Crystal record: Ti3TaAl2C2 (P-3m1)

This crystal was modelled from Hf3TaAl2C2 (P3m1; itself a constructed crystal) by rearranging the Hf and Ta atoms into a pattern of space group P-3m1, then replacing Hf by Ti.

Method
The geometry is from r2SCAN (VASP, 520 eV cutoff) under symmetry constraints. Values from the machine-learned potential PET-MAD-S 1.6 and vdW-DF2 (VASP) follow a separate relaxation.

Computing times, on virtual CPUs of a shared AMD EPYC server
Method | k-points | One run
r2SCAN (VASP) | 11×11×1 | not given
r2SCAN (GPAW) | 11×11×1 | 5.9 min on 8 CPUs
vdW-DF2 (VASP) | 11×11×1 | not given
PET-MAD-S 1.6 | n/a | under 1 s on 1 CPU
One run is the wall time to compute the 16-atom cell from scratch, at fixed geometry with those k-points, plus any analysis of its bands, orbitals and charges, which differs between methods.

The formation energy's elemental references include diamond-cubic C. vdW-DF2 is the second nonlocal van der Waals functional, made for molecules. The density of states is a broadened average over interpolated bands, and can be 20% or more from the value at the Fermi level itself.

Properties
Property | r2SCAN | PET-MAD-S 1.6 | vdW-DF2
Formation energy (eV/atom) | −0.778 | −0.777 | −0.675
Volume per atom (Å³) | 13.98 | 13.99 | 14.68
Bulk modulus (GPa) | n/a | 143 | n/a
Density of states within 0.4 eV of E_F (states/eV per atom) | 0.33 | n/a | 0.40

It has no band gap in r2SCAN, and the states at the Fermi level are mainly Ti d.

Stability
At 0 K, PET-MAD-S 1.6 finds no imaginary vibration in a supercell of 64 atoms.

Structure
data_Ti3TaAl2C2
_symmetry_space_group_name_H-M 'P-3m1'
_symmetry_Int_Tables_number 164
_cell_length_a 3.063
_cell_length_b 3.063
_cell_length_c 27.539
_cell_angle_alpha 90
_cell_angle_beta 90
_cell_angle_gamma 120
loop_
_atom_site_label
_atom_site_fract_x
_atom_site_fract_y
_atom_site_fract_z
C1 0 0 0
C2 0 0 0.5
C3 0 0 0.2485
Al1 0.3333 0.6667 0.1243
Al2 0.6667 0.3333 0.3724
Ti1 0.6667 0.3333 0.207
Ti2 0.3333 0.6667 0.2905
Ti3 0.6667 0.3333 0.0417
Ta1 0.3333 0.6667 0.4541